Relaxed structures: P21/m PbTi3O7(100) on I-42d CuInS2(110)

2 cells of PbTi3O7(100) on 2 of CuInS2(110), with [010] along [1-10]; the film is strained by +3.5% and +2.1% in the plane and −2.0% along its normal. The learned potential PET-MAD placed the film on the substrate, for up to three pairs of terminations. DFT then relaxed up to 6 Å on each side of the interface, with the rest of the substrate held and the rest of the film rigid, and the same atoms of each slab alone.

The interface (24 Cu, 24 In, 84 O, 12 Pb, 48 S and 36 Ti atoms), relaxed in r2SCAN+rVV10:
228
Lattice="4.4591 6.3681 0 -9.0945 6.3681 0 0 0 56" pbc="T T F"
S 1.046 3.769 7.085
S -1.272 10.137 7.085
S -1.075 0.843 7.209
S -3.393 7.211 7.209
In -5.427 5.997 7.817
In 1.35 5.997 7.817
Cu -0.854 2.984 7.885
Cu -3.172 9.352 7.885
Cu -4.719 3.312 9.067
Cu 2.058 3.312 9.067
S -2.435 3.916 9.154
In -9.027 6.399 9.234
In -2.251 6.399 9.234
S -4.753 10.284 9.154
S -6.765 7.344 9.374
S 0.012 7.344 9.374
S -5.639 4.064 11.059
S 1.138 4.064 11.059
In -1.183 3.179 11.168
Cu -5.688 6.367 11.168
Cu 1.089 6.367 11.168
In -3.501 9.547 11.168
S -3.504 7.072 11.294
S 3.273 7.072 11.294
S -6.908 7.072 13.005
S -0.131 7.072 13.005
Cu 0 0 13.118
In -4.547 3.184 13.118
In 2.229 3.184 13.118
Cu -2.318 6.368 13.118
S -2.231 4.072 13.231
S -4.549 10.441 13.231
S -1.072 0.888 14.949
S -3.39 7.256 14.949
Cu -1.159 3.184 15.062
In -5.706 6.368 15.062
In 1.071 6.368 15.062
Cu -3.477 9.552 15.062
S 1.028 3.888 15.174
S -1.29 10.256 15.174
S -2.36 3.888 16.892
S -4.678 10.256 16.892
In 0 0 17.005
Cu -4.547 3.184 17.005
Cu 2.23 3.184 17.005
In -2.318 6.368 17.005
S -6.778 7.256 17.118
S -0.001 7.257 17.118
S -5.619 4.072 18.836
S 1.157 4.073 18.836
In -1.159 3.184 18.949
Cu -5.706 6.368 18.949
Cu 1.071 6.368 18.949
In -3.477 9.552 18.949
S -3.519 7.072 19.061
S 3.257 7.072 19.061
S -6.908 7.072 20.779
S -0.131 7.072 20.779
Cu 0 0 20.892
In -4.547 3.184 20.892
In 2.23 3.184 20.892
Cu -2.318 6.368 20.892
S -2.231 4.072 21.005
S -4.549 10.441 21.005
S -1.072 0.888 22.723
S -3.39 7.256 22.723
Cu -1.159 3.184 22.836
In -5.706 6.368 22.836
In 1.071 6.368 22.836
Cu -3.477 9.552 22.836
S 1.028 3.888 22.948
S -1.29 10.256 22.948
S -2.435 3.923 24.588
S -4.659 10.235 24.693
In -4.615 12.698 24.738
In -2.355 6.402 24.807
S -0.04 7.306 24.835
Cu -6.837 9.517 24.752
Cu -4.637 3.258 24.896
S -6.781 7.228 24.923
In -1.144 3.121 26.524
S 1.16 4.048 26.57
Cu 1.109 6.33 26.568
S -3.739 7.173 26.747
S -5.607 4.083 26.832
S 3.256 7.043 26.773
In -3.457 9.63 26.801
Cu -5.889 6.337 26.876
Cu -2.164 6.348 28.007
S -0.159 7.115 28.286
S -2.356 4.188 28.393
Cu -9.033 6.374 28.498
In -6.809 9.377 28.528
S -6.881 6.98 28.847
S -4.611 10.466 28.841
In -0.07 9.459 28.966
O 1.271 3.799 30.192
O 3.55 6.996 30.184
Pb 0.896 6.384 30.642
Pb -1.248 3.279 30.732
O 0.703 8.962 30.924
O -1.339 5.653 31.067
O -4.983 5.749 31.371
Ti -6.38 6.779 31.419
O -5.65 8.675 31.355
O -2.676 9.039 31.376
O -3.428 11.847 31.41
Ti -4.119 9.995 31.503
Ti 4.061 6.611 31.787
Ti 1.876 3.399 31.867
O 1.033 1.621 32.101
O 3.245 4.805 32.102
O 0.399 4.402 32.633
O 2.552 7.685 32.623
Ti -1.581 5.811 32.803
Ti 0.665 8.996 32.789
O -2.896 4.349 32.904
O -0.663 7.557 32.914
O -3.131 6.9 33.174
O -0.865 10.065 33.221
Ti -4.534 5.501 33.294
Ti -2.274 8.664 33.296
O -6.151 6.65 33.424
O -3.93 9.828 33.429
O -6.814 9.483 33.967
O -4.611 12.687 33.983
Ti -7.65 7.683 34.256
Ti -5.429 10.906 34.267
Ti 0.595 4.301 34.533
O 2.052 5.641 34.545
Ti 2.817 7.511 34.512
O -0.175 2.454 34.55
O -0.93 5.354 34.613
O 1.27 8.556 34.614
O -4.288 5.358 35.144
O -2.068 8.535 35.148
O -7.271 7.456 35.947
O -5.041 10.64 35.947
Pb -2.52 4.17 36.24
Pb -0.291 7.355 36.24
Pb -4.156 7.544 36.181
Pb -1.927 10.728 36.181
O 0.598 4.266 36.474
O 2.827 7.45 36.474
O -2.42 6.388 37.261
O -0.19 9.572 37.261
O -5.714 6.387 37.813
O -3.485 9.571 37.813
Ti -7.286 7.357 37.882
O -6.466 9.247 37.881
Ti -5.056 10.541 37.882
O -4.236 12.431 37.881
Ti 0.96 4.025 38.174
Ti 3.19 7.209 38.174
O 0.208 2.193 38.479
O 2.437 5.378 38.479
O -0.509 5.09 38.936
O 1.72 8.274 38.936
Ti -4.432 3.126 39.105
Ti -2.203 6.31 39.105
O -3.64 4.878 39.234
O -1.41 8.062 39.234
O -3.828 7.401 39.571
O -1.598 10.585 39.571
Ti -5.26 5.963 39.702
Ti -3.03 9.147 39.702
O -6.962 7.192 39.872
O -4.733 10.376 39.872
O 1.418 3.72 40.329
O 3.647 6.904 40.329
Ti 0.667 1.879 40.633
Ti 2.896 5.062 40.633
Ti -2.413 1.734 40.925
O -1.005 3.035 40.927
Ti -0.184 4.918 40.925
O 1.224 6.219 40.927
O -1.755 5.892 40.995
O 0.474 9.076 40.995
O -5.05 5.885 41.546
O -2.82 9.07 41.546
O 1.03 1.644 42.335
O 3.259 4.828 42.335
Pb -3.315 4.727 42.628
Pb -1.085 7.911 42.628
Pb -4.951 8.1 42.569
Pb -2.721 11.284 42.569
O -0.197 4.822 42.862
O 2.033 8.006 42.862
O -3.243 6.93 43.741
O -1.014 10.114 43.741
O 1.852 3.417 44.228
O 4.081 6.602 44.228
O -6.53 6.897 44.203
O -4.301 10.081 44.203
Ti 1.055 1.568 44.255
Ti 3.285 4.752 44.255
Ti 0.257 4.522 44.518
Ti 2.486 7.707 44.518
O -0.579 2.747 44.833
O 1.65 5.931 44.833
O -1.256 5.586 45.294
O 0.974 8.77 45.294
Ti -3.188 6.932 45.619
Ti -0.958 10.116 45.619
O -4.556 5.486 45.727
O -2.326 8.669 45.727
O -4.74 7.992 46.056
O -2.51 11.176 46.056
Ti -6.159 6.59 46.184
O -7.789 7.791 46.169
Ti -3.929 9.774 46.184
O -5.559 10.975 46.169
O 0.677 4.251 46.743
O 2.907 7.435 46.743
Ti -0.13 2.444 47.072
Ti -1.058 5.446 47.082
Ti 2.1 5.628 47.072
Ti 1.172 8.63 47.082
O -2.49 6.425 47.35
O -0.26 9.609 47.35
O -1.757 3.571 47.44
O 0.473 6.755 47.44
O -6.282 6.67 47.996
O -4.053 9.854 47.996
O 0.559 2.079 48.637
O 2.789 5.263 48.637
Pb -6.238 8.686 48.93
Pb -4.008 11.87 48.93

The strained slab of P21/m PbTi3O7(100) alone (84 O, 12 Pb and 36 Ti atoms), relaxed in r2SCAN+rVV10:
132
Lattice="4.4591 6.3681 0 -9.0945 6.3681 0 0 0 33.6" pbc="T T F"
Pb 0.659 6.423 7.169
O 1.274 4.186 7.667
O 3.265 7.012 7.675
Pb -1.54 2.968 7.998
O -1.15 5.826 8.336
O 0.812 8.518 8.355
O -5.737 8.754 8.847
O -5.051 5.868 8.921
O -2.798 9.03 8.947
O -3.514 11.907 8.857
Ti 1.74 3.554 9.194
Ti 3.974 6.627 9.221
Ti -6.456 6.888 9.196
Ti -4.211 10.022 9.207
O 0.903 1.72 9.443
O 3.173 4.877 9.62
O -1.853 1.479 10.095
O -2.814 4.277 10.102
O 0.216 4.446 10.107
Ti -1.382 5.69 10.073
Ti 0.723 8.806 10.157
O -0.611 7.47 10.423
Ti -4.333 5.352 10.634
O -3.013 6.798 10.569
O -0.777 9.971 10.569
Ti -2.189 8.54 10.727
O -6.278 6.752 10.976
O -4.014 9.873 11.003
O 4.404 6.389 11.445
O 2.172 3.198 11.457
Ti -7.759 7.8 11.779
Ti -5.545 10.965 11.768
Ti -1.688 1.191 12.022
Ti 0.502 4.37 12.031
O 1.959 5.722 12.019
O -0.253 2.522 12.083
O -1.013 5.373 12.096
O 1.236 8.574 12.079
O -4.283 5.338 12.513
O -2.099 8.553 12.6
O -7.316 7.485 13.425
O -5.086 10.669 13.425
Pb -2.565 4.199 13.718
Pb -0.336 7.383 13.718
Pb -4.202 7.573 13.66
Pb -1.972 10.757 13.66
O 0.552 4.294 13.953
O 2.782 7.478 13.953
O -2.465 6.417 14.739
O -0.236 9.601 14.739
O -5.76 6.416 15.292
O -3.53 9.6 15.292
Ti -7.331 7.386 15.361
O -6.511 9.276 15.36
Ti -5.102 10.57 15.361
O -4.281 12.46 15.36
Ti 0.915 4.054 15.652
Ti 3.145 7.238 15.652
O 0.162 2.222 15.958
O 2.392 5.406 15.958
O -0.554 5.118 16.415
O 1.675 8.302 16.415
Ti -4.477 3.155 16.583
Ti -2.248 6.339 16.583
O -3.685 4.906 16.713
O -1.455 8.091 16.713
O -3.873 7.43 17.05
O -1.644 10.614 17.05
Ti -5.305 5.991 17.18
Ti -3.075 9.175 17.18
O -7.008 7.221 17.35
O -4.778 10.405 17.35
O 1.372 3.749 17.807
O 3.602 6.933 17.807
Ti 0.622 1.907 18.112
Ti 2.851 5.091 18.112
Ti -2.459 1.763 18.404
O -1.051 3.064 18.406
Ti -0.229 4.947 18.404
O 1.179 6.248 18.406
O -1.8 5.921 18.473
O 0.429 9.105 18.473
O -5.095 5.914 19.025
O -2.865 9.098 19.025
O 0.984 1.673 19.813
O 3.214 4.857 19.813
Pb -4.996 8.129 20.048
Pb -2.767 11.313 20.048
Pb -3.36 4.756 20.106
Pb -1.13 7.94 20.106
O -0.242 4.851 20.341
O 1.988 8.035 20.341
O -3.288 6.959 21.22
O -1.059 10.143 21.22
Ti 1.01 1.596 21.733
O 1.806 3.446 21.706
Ti 3.24 4.78 21.733
O 4.036 6.63 21.706
O -6.576 6.926 21.681
O -4.346 10.11 21.681
Ti 0.212 4.551 21.996
Ti 2.441 7.735 21.996
O -0.625 2.776 22.312
O 1.605 5.96 22.312
O -1.301 5.615 22.772
O 0.928 8.799 22.772
Ti -3.233 6.961 23.097
Ti -1.004 10.145 23.097
O -4.601 5.514 23.206
O -2.371 8.698 23.206
O -4.785 8.021 23.534
O -2.556 11.205 23.534
O -7.834 7.819 23.647
O -5.605 11.004 23.647
Ti -6.204 6.618 23.663
Ti -3.975 9.802 23.663
O 0.632 4.279 24.222
O 2.861 7.463 24.222
Ti -0.175 2.473 24.55
Ti -1.103 5.475 24.56
Ti 2.054 5.657 24.55
Ti 1.127 8.659 24.56
O -2.535 6.454 24.828
O -0.306 9.638 24.828
O -1.802 3.6 24.918
O 0.428 6.784 24.918
O -6.328 6.699 25.474
O -4.098 9.883 25.474
O 0.514 2.108 26.115
O 2.743 5.292 26.115
Pb -6.283 8.715 26.408
Pb -4.054 11.899 26.408
